Relaxed point defects in NaCuO (I4/mmm)

Each is one defect in a periodic cell, named by the atoms that it adds and removes. Nearby atoms may have rearranged, and its site needn't be the most stable one. Unless it was free, the lattice is the bulk crystal's, which may come from another functional.

O in place of one Cu atom (Cu23Na24O25, charge +1), loosely relaxed in r2SCAN:
72
Lattice="0 -8.7475 -4.6657 -8.7475 0 -4.6657 8.7475 0 -9.3313" pbc="T T T"
Na 0.087 -5.948 -16.373
O -2.612 -8.723 -13.959
O 6.304 -8.669 -13.99
Cu 1.321 -7.456 -13.994
Cu -1.307 -7.448 -13.997
Na 4.405 -7.243 -13.973
O 0.01 -6.182 -14.018
Na -1.521 -4.436 -14.023
Na 1.516 -4.396 -13.991
O -0.042 -2.644 -13.981
Cu 1.261 -1.36 -13.939
Na -0.036 -5.89 -11.692
Cu 3.063 -5.689 -11.653
Cu 5.7 -5.705 -11.669
O -1.881 -4.417 -11.691
O 1.788 -4.377 -11.669
O 7.012 -4.436 -11.727
Cu 5.732 -3.119 -11.657
Cu -3.085 -3.048 -11.693
Na -0.024 -2.903 -11.652
Na 2.845 -0.047 -11.656
Na -2.977 -8.717 -11.624
Na 2.852 -8.726 -11.643
Na 5.901 -8.715 -11.641
O 4.376 -6.962 -11.64
O -4.536 -6.927 -11.566
Cu -3.248 -5.64 -11.616
Cu 3.104 -3.101 -11.622
O 4.433 -1.841 -11.599
Na -6.069 -8.721 -11.518
Cu 1.275 -7.42 -9.353
O -0.034 -6.146 -9.387
Na -1.55 -4.365 -9.357
Na 1.479 -4.345 -9.359
O -0.035 -2.569 -9.35
O -2.61 -8.742 -9.319
O 2.554 -8.718 -9.291
Cu -1.347 -7.426 -9.344
Na -4.635 -7.323 -9.261
Na 4.328 -7.226 -9.279
Na -4.402 -1.465 -9.316
Na 4.4 -1.478 -9.325
Cu -1.337 -1.287 -9.323
Cu 1.293 -1.305 -9.331
Cu 7.472 -1.317 -9.293
O 2.596 -0.018 -9.311
Na -0.014 -5.84 -7.112
O -4.378 -6.972 -6.951
Cu -3.063 -5.701 -7.002
O -6.955 -4.386 -6.988
O -1.797 -4.38 -7.02
O 1.735 -4.243 -7.037
Cu -5.683 -3.07 -7.013
Cu -3.083 -3.077 -7.026
Cu 3.079 -3.033 -7.031
Na -0.055 -2.802 -6.999
O -4.383 -1.796 -7.013
O 4.383 -1.75 -7.007
Cu -5.654 -5.668 -6.917
Cu 2.846 -5.69 -6.809
O 1.601 -6.648 -5.457
O 0.247 -6.204 -4.857
Cu -1.044 -7.509 -4.827
Na -1.504 -4.34 -4.712
Na 1.573 -4.308 -4.653
O -0.011 -2.574 -4.654
Na -4.31 -1.608 -4.65
Cu -1.315 -1.286 -4.644
Cu 1.283 -1.281 -4.635
O -6.115 -0.286 -4.569
Na 0.009 -2.888 -2.326
Na -2.884 -0.005 -2.341

O in place of one Cu atom (Cu23Na24O25, charge -3), relaxed in r2SCAN:
72
Lattice="0 -8.7475 -4.6657 -8.7475 0 -4.6657 8.7475 0 -9.3313" pbc="T T T"
Na -0.024 -5.916 -16.364
Cu 1.301 -7.45 -13.971
Cu -1.314 -7.447 -13.978
Na 4.364 -7.271 -14.005
O -0.003 -6.167 -13.978
Na -1.558 -4.402 -13.951
Na 1.477 -4.389 -14.004
O -0.09 -2.673 -14.013
Cu 7.254 -7.411 -13.935
Cu 1.328 -1.501 -13.936
O -4.189 -6.924 -11.813
Na 5.914 -8.729 -11.673
O 4.35 -6.989 -11.685
Cu 3.051 -5.698 -11.687
Cu 5.663 -5.701 -11.651
Cu -2.967 -5.628 -11.716
O 1.763 -4.396 -11.685
Na 0.017 -2.835 -11.674
Na 2.829 -0.026 -11.701
Na -2.924 -8.743 -11.643
Na -0.017 -5.88 -11.637
O 6.932 -4.381 -11.569
O -1.704 -4.302 -11.612
Cu 3.05 -3.081 -11.649
Cu -3.006 -3.007 -11.611
O 4.37 -1.811 -11.57
Cu 5.662 -3.085 -11.55
Na -6.068 -8.518 -11.402
O -6.542 -6.546 -10.45
Na -4.743 -7.281 -9.377
Cu -1.315 -1.321 -9.352
Cu 1.29 -7.46 -9.343
Cu -1.329 -7.425 -9.297
Na 4.351 -7.222 -9.343
O 0.001 -6.165 -9.313
Na -1.466 -4.401 -9.304
Na 1.533 -4.4 -9.34
O -0.003 -2.596 -9.345
Na 4.356 -1.553 -9.286
Na -4.398 -1.468 -9.306
Cu 7.383 -1.365 -9.346
Cu 1.306 -1.321 -9.313
O 6.084 -0.083 -9.343
O -2.589 -0.008 -9.344
O 2.583 -0.007 -9.313
Cu 3.186 -5.566 -7.085
O 1.828 -4.193 -7.143
Cu -3.085 -3.085 -7.063
Cu 3.123 -2.97 -7.05
O -4.395 -6.978 -6.983
Cu -3.062 -5.71 -7.019
O -6.973 -4.39 -6.98
O -1.804 -4.376 -7.04
Cu -5.705 -3.058 -7.017
Na 0.001 -2.932 -6.979
O -4.371 -1.799 -7.036
Na 2.867 -0.023 -6.973
Cu -5.665 -5.666 -6.93
O 4.447 -1.703 -6.947
Na 0.236 -6.065 -6.739
Na 1.47 -4.743 -4.713
Na -1.654 -4.248 -4.657
Na -4.25 -1.652 -4.654
O -0.009 -2.59 -4.645
Cu -1.28 -1.278 -4.647
Cu 1.32 -1.332 -4.633
O -2.59 -0.005 -4.641
O 2.582 -0.004 -4.649
O -0.44 -6.019 -4.531
O -6.028 -0.449 -4.532
Na -0.007 -2.924 -2.336
Na -2.922 -0.005 -2.333

O in place of one Cu atom (Cu23Na24O25, charge -2, atomic moments summing to 0.9 μB), relaxed in r2SCAN:
72
Lattice="0 -8.7475 -4.6657 -8.7475 0 -4.6657 8.7475 0 -9.3313" pbc="T T T"
Na -0.024 -5.92 -16.358
Cu -1.31 -7.448 -13.974
Cu 1.303 -7.448 -13.97
Na 4.372 -7.266 -14.003
O -0.002 -6.168 -13.971
Na -1.516 -4.398 -13.959
Na 1.486 -4.377 -14
O -0.075 -2.658 -14.004
Cu 7.281 -7.416 -13.937
Cu 1.328 -1.47 -13.938
O -4.228 -6.891 -11.82
Na 5.925 -8.72 -11.672
O 4.356 -6.98 -11.673
Cu 3.056 -5.693 -11.672
Cu -2.967 -5.624 -11.708
O 1.772 -4.39 -11.669
Na 0.027 -2.826 -11.671
Na 2.832 -0.031 -11.693
Na -2.937 -8.744 -11.641
Na 2.865 -8.745 -11.646
Na 0.009 -5.884 -11.642
Cu 5.668 -5.694 -11.633
O 6.937 -4.378 -11.567
O -1.712 -4.307 -11.618
Cu 3.058 -3.078 -11.63
Cu -3.004 -3.005 -11.622
O 4.375 -1.808 -11.567
Cu 5.668 -3.081 -11.544
Na -6.06 -8.597 -11.439
Na -4.742 -7.294 -9.369
Na 4.358 -7.272 -9.357
Na 1.477 -4.389 -9.352
Cu 1.286 -7.46 -9.345
Cu -1.333 -7.427 -9.308
O -0.004 -6.166 -9.313
Na -1.479 -4.399 -9.301
O -0.006 -2.593 -9.331
Na -4.399 -1.48 -9.3
Na 4.357 -1.52 -9.293
Cu 7.392 -1.357 -9.337
Cu -1.315 -1.318 -9.329
Cu 1.301 -1.315 -9.309
O 6.095 -0.073 -9.336
O -2.589 -0.007 -9.33
O 2.581 -0.007 -9.308
O 1.862 -4.231 -7.149
Cu -3.082 -3.082 -7.058
Na -2.915 -8.745 -7.005
O -4.397 -6.973 -6.988
Cu -3.066 -5.705 -7.024
Cu 3.156 -5.596 -7.041
O -6.971 -4.391 -6.983
O -1.801 -4.378 -7.035
Cu -5.703 -3.062 -7.023
Cu 3.126 -2.968 -7.04
Na 0.002 -2.944 -6.975
O -4.375 -1.797 -7.033
O 4.443 -1.711 -6.95
Cu -5.664 -5.663 -6.925
Na 0.161 -6.064 -6.771
O 2.166 -6.588 -5.846
Na 1.461 -4.742 -4.703
O -0.007 -2.592 -4.661
Cu -1.283 -1.281 -4.662
O -2.592 -0.003 -4.658
O 2.578 -0.005 -4.652
Na -1.643 -4.27 -4.65
Na -4.269 -1.645 -4.65
Cu 1.316 -1.332 -4.644
O -0.394 -6.034 -4.538
O -6.038 -0.4 -4.538
Na -0.004 -2.916 -2.339

Cu in place of one O atom (Cu25Na24O23, charge +1), loosely relaxed in r2SCAN:
72
Lattice="0 -8.7475 -4.6657 -8.7475 0 -4.6657 8.7475 0 -9.3313" pbc="T T T"
Na 0.036 -5.94 -16.338
O 6.136 -8.712 -13.982
Cu -1.325 -7.465 -13.963
Cu 1.29 -7.449 -14.029
Na 4.368 -7.22 -14.036
O -0.021 -6.183 -13.996
Na -1.575 -4.482 -13.975
Na 1.437 -4.361 -13.977
O -0.21 -2.701 -13.924
Cu 0.938 -1.272 -13.879
Na 2.892 -8.715 -11.787
O -4.404 -6.918 -11.697
O 4.371 -6.936 -11.731
Na -0.013 -5.843 -11.689
Cu -3.082 -5.658 -11.659
Cu 3.065 -5.653 -11.693
Cu 5.694 -5.685 -11.714
O 7.002 -4.413 -11.67
O 1.789 -4.339 -11.674
Cu -3.086 -3.052 -11.666
Na 2.886 -0.048 -11.677
Na -2.904 -8.691 -11.607
Na 5.88 -8.731 -11.648
O -1.81 -4.365 -11.629
Cu 3.089 -3.055 -11.643
Na -0.046 -2.887 -11.609
O 4.433 -1.808 -11.561
Cu 5.727 -3.115 -11.491
O 2.585 -8.696 -9.564
Cu 1.286 -7.396 -9.542
Cu -7.36 -7.769 -9.444
Na -4.251 -7.179 -9.355
Na 4.416 -7.166 -9.417
O 0.006 -6.105 -9.356
Na -4.396 -1.471 -9.359
Cu 1.279 -1.296 -9.351
O 2.573 0.001 -9.399
Cu -1.272 -7.404 -9.314
Na -1.531 -4.342 -9.313
Na 1.511 -4.336 -9.334
O -0.031 -2.574 -9.304
Na 4.327 -1.492 -9.295
Cu 7.248 -1.409 -9.294
Cu -1.343 -1.303 -9.282
O -2.631 -0.004 -9.274
Na 2.644 -8.318 -7.416
O -4.377 -6.953 -7.053
Na -2.844 -8.707 -6.956
Na 0.005 -5.864 -7.01
Cu -5.676 -5.665 -7.01
Cu -3.11 -5.626 -7.013
Cu 3.078 -5.596 -6.988
O -6.96 -4.367 -6.988
O -1.87 -4.286 -6.968
O 1.765 -4.335 -6.984
Cu 3.037 -3.014 -6.97
Na -0.018 -2.841 -6.997
O 4.368 -1.761 -6.995
Cu -5.742 -3.02 -6.861
Cu -3.169 -2.997 -6.878
O -4.494 -1.661 -6.665
Cu -5.81 -0.888 -5.421
Cu 1.373 -1.316 -4.787
Cu -1.192 -7.549 -4.664
O 0.179 -6.329 -4.695
Na -1.39 -4.452 -4.656
Na 1.558 -4.416 -4.653
O 0.078 -2.603 -4.658
Cu -1.152 -1.255 -4.654
O -2.499 -0.007 -4.615
Na -3.746 -1.916 -4.413
Na -0.008 -2.872 -2.303

Cu in place of one O atom (Cu25Na24O23, charge -1), loosely relaxed in r2SCAN:
72
Lattice="0 -8.7475 -4.6657 -8.7475 0 -4.6657 8.7475 0 -9.3313" pbc="T T T"
Na -0.029 -5.877 -16.359
Na 2.918 -8.738 -16.17
Cu -1.335 -7.522 -13.998
Cu 1.282 -7.534 -13.953
Na 4.426 -7.245 -13.971
O -0.03 -6.26 -13.993
Na 1.51 -4.624 -14.014
Na -1.601 -4.509 -13.997
O -0.171 -2.839 -13.989
Cu 1.526 -2.036 -13.956
Na -5.868 -8.727 -11.827
Cu 3.014 -3.014 -11.786
Na -2.9 -8.738 -11.658
O -4.372 -6.969 -11.734
O 4.371 -6.993 -11.671
Na -0.013 -5.883 -11.669
Cu -3.089 -5.69 -11.686
Cu 3.069 -5.698 -11.653
Cu 5.664 -5.704 -11.675
O 1.784 -4.41 -11.681
O 6.919 -4.389 -11.656
Na -0.01 -2.909 -11.679
O -1.797 -4.406 -11.635
Cu -3.063 -3.09 -11.649
Cu 5.65 -3.082 -11.606
O 4.399 -1.769 -11.608
O 2.594 -8.711 -9.412
Cu 1.322 -7.392 -9.383
Na 4.39 -7.235 -9.36
Cu -7.258 -6.76 -9.392
Na -4.396 -1.54 -9.356
O -2.59 -8.677 -9.327
Cu -1.29 -7.39 -9.33
Na -4.259 -7.049 -9.324
O 0.018 -6.113 -9.33
Na -1.505 -4.374 -9.339
Na 1.547 -4.363 -9.339
O 0.002 -2.618 -9.341
Na 4.44 -1.527 -9.314
Cu -1.323 -1.356 -9.334
Cu 1.324 -1.357 -9.297
Cu 7.483 -1.385 -9.318
O -2.622 -0.063 -9.342
O 2.61 -0.047 -9.264
O 6.266 -0.009 -9.317
Cu -5.706 -5.7 -7.072
Cu -3.098 -3.038 -7.076
Na -2.836 -8.731 -6.98
Na -0.023 -5.828 -6.99
Cu -3.072 -5.647 -6.97
O -6.99 -4.378 -6.985
O -1.809 -4.326 -7.043
O 1.769 -4.332 -6.991
Cu 3.07 -3.061 -7.022
Na -0.02 -2.853 -6.999
O -4.384 -1.758 -7.041
O 4.397 -1.794 -7.007
Na 2.903 -0.021 -7.004
Na 5.923 -0.021 -7.014
O -4.34 -6.954 -6.93
Cu 3.006 -5.716 -6.9
Cu -5.747 -3.015 -6.869
Cu -1.285 -7.362 -4.667
O -0.183 -5.914 -4.679
Na -1.612 -4.244 -4.671
O -0.026 -2.509 -4.662
Na -4.22 -1.658 -4.658
Cu -1.302 -1.218 -4.662
Cu 1.283 -1.236 -4.711
Cu -6.416 -0.007 -4.661
Na 1.511 -4.161 -4.637
Na -0.047 -2.896 -2.305

One interstitial Na atom (Cu48Na49O48, charge +1), relaxed in r2SCAN:
145
Lattice="-8.7475 8.7475 4.6657 0 0 -13.997 -13.1212 -4.3737 -2.3328" pbc="T T T"
O -8.768 -2.563 -13.991
Na -13.123 -1.494 -13.998
Cu -16.185 -1.298 -13.99
Cu -10.071 -1.279 -13.988
Cu -7.447 -1.29 -13.992
Na -4.366 -1.319 -14
Cu -11.821 -3.072 -11.668
Na -8.771 -2.858 -11.659
O -13.126 -1.787 -11.664
Na -14.647 -0.019 -11.666
Na -11.604 -0.02 -11.659
Na -5.889 0.024 -11.662
Na -2.845 0.022 -11.655
O -4.368 1.789 -11.661
Na -17.515 2.857 -11.672
Na -8.723 2.859 -11.672
Cu -20.541 3.088 -11.665
Cu -5.673 3.074 -11.66
O -13.121 1.79 -11.62
Cu -14.436 3.064 -11.611
Cu -11.803 3.061 -11.615
O -15.708 4.38 -11.621
O -10.532 4.38 -11.625
O -8.729 -2.612 -9.338
Na -13.125 -1.579 -9.333
Cu -10.036 -1.333 -9.329
Cu -7.422 -1.335 -9.342
O -14.927 -0.029 -9.331
O -11.322 -0.033 -9.328
O -6.146 -0.026 -9.341
O -2.587 -0.008 -9.332
Cu -16.203 1.289 -9.333
Na -13.128 1.319 -9.328
Cu -10.049 1.289 -9.334
Cu -7.426 1.28 -9.338
Cu -1.309 1.301 -9.333
Na -4.372 1.501 -9.326
O -17.519 2.568 -9.333
O -8.73 2.564 -9.338
Na -19.057 4.377 -9.335
Na -16.175 4.371 -9.326
Na -13.123 4.377 -9.325
Na -10.071 4.38 -9.333
Na -7.186 4.367 -9.331
O -8.722 6.179 -9.328
Cu -10.037 7.46 -9.325
Cu -11.819 -3.071 -6.999
Na -8.745 -2.88 -6.999
O -13.127 -1.789 -6.998
Na -14.648 -0.027 -6.994
Na -11.6 -0.029 -6.991
Na -5.887 -0.015 -7
Na -2.878 -0.006 -6.993
O -13.123 1.778 -7.037
O -4.394 1.765 -6.997
Na -17.524 2.843 -6.995
Na -8.736 2.836 -7
Cu -5.7 3.045 -6.994
Cu -3.088 3.04 -6.997
Cu -14.438 3.053 -7.045
Cu -11.809 3.052 -7.047
O -19.284 4.37 -7.003
O -15.71 4.369 -7.039
O -10.537 4.369 -7.041
O -6.982 4.354 -6.998
Cu -14.439 5.688 -7.044
Cu -11.807 5.687 -7.048
Cu -5.701 5.659 -6.996
Na -8.729 5.891 -6.991
O -13.121 6.961 -7.038
O -8.743 -2.589 -4.662
Na -13.119 -1.506 -4.664
Cu -16.183 -1.304 -4.669
Cu -10.051 -1.307 -4.664
Cu -7.44 -1.309 -4.659
O -14.903 0.005 -4.671
O -11.333 0.002 -4.671
O -6.162 -0.004 -4.658
O -2.593 -0.007 -4.656
Cu -16.185 1.307 -4.674
Cu -10.055 1.307 -4.672
Cu -7.444 1.305 -4.667
Cu -1.312 1.301 -4.66
Na -13.118 1.499 -4.668
Na -4.378 1.504 -4.665
O -17.491 2.585 -4.671
O -8.752 2.587 -4.67
Na -19.001 4.365 -4.665
Na -15.986 4.357 -4.667
Na -10.25 4.375 -4.672
Na -7.243 4.369 -4.66
O -8.752 6.154 -4.67
Na -13.109 7.236 -4.668
Cu -10.054 7.436 -4.669
Cu -7.445 7.435 -4.668
Cu -14.408 -3.039 -2.328
Cu -11.798 -3.044 -2.335
Na -8.764 -2.835 -2.331
O -13.102 -1.762 -2.331
Na -14.623 0.009 -2.333
Na -11.606 0.017 -2.331
Na -5.901 0.03 -2.335
Na -2.844 0.023 -2.332
O -13.117 1.791 -2.335
O -4.369 1.786 -2.331
Na -17.499 2.867 -2.334
Na -8.75 2.877 -2.336
Cu -14.426 3.067 -2.33
Cu -11.811 3.071 -2.335
Cu -5.676 3.07 -2.332
O -19.285 4.372 -2.334
O -15.71 4.368 -2.329
O -10.532 4.379 -2.338
O -6.958 4.373 -2.332
Cu -14.431 5.675 -2.332
Cu -11.816 5.68 -2.335
Cu -5.678 5.679 -2.334
Na -8.745 5.879 -2.332
O -13.125 6.956 -2.331
O -14.908 0.012 0.007
O -11.349 0.029 0.014
O -6.173 0.031 0.001
O -2.567 0.03 0.005
Cu -18.797 1.314 0.002
Cu -16.188 1.315 0.005
Cu -10.071 1.335 0.012
Cu -7.458 1.332 0.001
Na -13.134 1.514 0.005
Na -4.371 1.575 0.004
O -17.491 2.595 0.004
O -8.764 2.611 0.005
Na -19.002 4.378 -0.006
Na -15.991 4.374 0.006
Na -10.254 4.387 -0.002
Na -7.239 4.379 -0.002
O -8.752 6.161 0.007
Na -13.126 7.245 -0.001
Cu -10.058 7.439 0.012
Cu -7.443 7.44 0.002
O -19.263 4.394 2.332
O -6.957 4.379 2.336
Na -8.721 5.904 2.334
Cu -14.436 5.696 2.384
Cu -11.807 5.694 2.382
O -13.121 6.97 2.372

One Cu vacancy (Cu47Na48O48, charge -1), relaxed in r2SCAN:
143
Lattice="-8.7475 8.7475 4.6657 0 0 -13.997 -13.1212 -4.3737 -2.3328" pbc="T T T"
Na -13.133 -1.568 -14.087
O -8.749 -2.59 -13.992
Cu -10.031 -1.288 -13.958
Cu -7.436 -1.314 -14.005
O -14.923 -0.003 -13.963
O -11.334 -0.009 -13.997
O -2.6 -0.023 -13.998
Cu -11.82 -3.07 -11.678
Na -8.758 -2.876 -11.671
O -13.13 -1.794 -11.681
Na -14.626 -0.005 -11.665
Na -11.631 -0.013 -11.679
Na -5.884 -0.002 -11.671
Na -2.852 0 -11.684
O -13.118 1.778 -11.663
O -4.388 1.771 -11.655
Na -17.48 2.791 -11.664
Na -8.754 2.868 -11.674
Cu -14.423 3.065 -11.664
Cu -11.814 3.06 -11.668
Cu -5.694 3.053 -11.663
O -19.203 4.208 -11.664
O -15.711 4.363 -11.664
Cu -3.081 3.059 -11.638
Na -19.058 4.359 -9.414
O -8.758 -2.596 -9.332
Na -13.122 -1.533 -9.336
Cu -10.062 -1.313 -9.332
Cu -7.451 -1.315 -9.331
O -14.894 -0.028 -9.33
O -11.346 -0.009 -9.334
O -6.169 -0.007 -9.33
O -2.597 -0.009 -9.331
Cu -16.175 1.28 -9.306
Cu -10.065 1.3 -9.334
Cu -7.45 1.303 -9.333
Cu -1.316 1.3 -9.338
Na -13.124 1.502 -9.331
Na -4.376 1.503 -9.333
O -17.477 2.555 -9.292
O -8.759 2.582 -9.333
Na -16.018 4.362 -9.34
Na -10.257 4.387 -9.333
Na -7.249 4.4 -9.333
O -8.769 6.148 -9.329
Na -13.115 7.237 -9.342
Cu -10.062 7.432 -9.33
Cu -7.414 7.414 -9.33
Cu -11.819 -3.072 -6.994
Na -8.759 -2.881 -6.993
O -13.127 -1.793 -6.988
Na -14.621 -0.01 -7.002
Na -11.627 -0.008 -6.992
Na -5.886 -0.004 -6.999
Na -2.866 -0.002 -6.997
O -13.124 1.782 -6.999
O -4.377 1.773 -7.002
Na -17.508 2.872 -7
Na -8.754 2.87 -6.997
Cu -3.064 3.048 -7
Cu -14.434 3.062 -6.997
Cu -11.819 3.063 -6.996
Cu -5.687 3.054 -6.997
O -19.288 4.371 -7.014
O -15.716 4.37 -6.996
O -10.538 4.37 -6.994
O -6.969 4.358 -6.992
Cu -14.437 5.677 -6.998
Cu -11.821 5.678 -6.994
Cu -5.674 5.658 -6.973
Na -8.742 5.897 -7.014
O -13.131 6.958 -6.997
O -8.749 -2.585 -4.675
Cu -10.029 -1.282 -4.71
Cu -7.435 -1.312 -4.665
O -14.939 0.02 -4.71
O -11.332 -0.002 -4.676
O -6.156 0.001 -4.669
O -2.594 -0.008 -4.666
Cu -16.214 1.322 -4.696
Cu -10.058 1.312 -4.661
Cu -7.438 1.309 -4.668
Cu -1.312 1.3 -4.663
Na -13.131 1.472 -4.657
Na -4.371 1.503 -4.668
O -17.523 2.602 -4.671
O -8.746 2.592 -4.662
Na -19.024 4.376 -4.669
Na -15.999 4.371 -4.662
Na -10.255 4.372 -4.669
Na -7.242 4.374 -4.665
O -8.753 6.154 -4.668
Na -13.128 7.239 -4.668
Cu -10.062 7.434 -4.665
Cu -7.446 7.437 -4.672
Na -13.136 -1.564 -4.588
Cu -3.087 3.074 -2.362
Na -8.88 -2.96 -2.335
O -13.289 -1.708 -2.341
Na -11.708 -0.136 -2.339
Na -14.705 0.016 -2.339
Na -5.886 -0.001 -2.334
Na -2.85 0 -2.316
O -13.128 1.786 -2.335
O -4.386 1.778 -2.342
Na -17.503 2.87 -2.337
Na -8.752 2.861 -2.334
Cu -14.428 3.073 -2.333
Cu -11.815 3.056 -2.335
Cu -5.691 3.061 -2.336
O -19.289 4.368 -2.325
O -15.715 4.377 -2.335
O -10.535 4.37 -2.337
O -6.972 4.37 -2.334
Cu -14.434 5.682 -2.333
Cu -11.816 5.677 -2.337
Cu -5.699 5.684 -2.334
Na -8.749 5.878 -2.337
O -13.123 6.961 -2.335
O -6.159 0 -0.006
Cu -16.197 1.299 -0.005
Cu -10.063 1.307 -0.012
Cu -7.442 1.307 -0.007
Cu -1.334 1.333 -0.005
Na -13.132 1.467 -0.009
Na -4.348 1.5 0.001
O -17.5 2.572 -0.042
O -8.753 2.588 -0.009
Na -16.025 4.358 0.008
Na -10.262 4.374 -0.001
Na -7.245 4.37 -0.002
O -8.754 6.151 -0.002
Na -13.124 7.238 0.001
Cu -10.06 7.433 -0.002
Cu -7.446 7.433 0.001
Na -19.061 4.362 0.079
O -10.538 4.371 2.326
O -6.977 4.358 2.325
Cu -14.443 5.679 2.327
Cu -11.823 5.678 2.321
Cu -5.69 5.666 2.304
O -13.132 6.959 2.322
Na -8.745 5.897 2.352
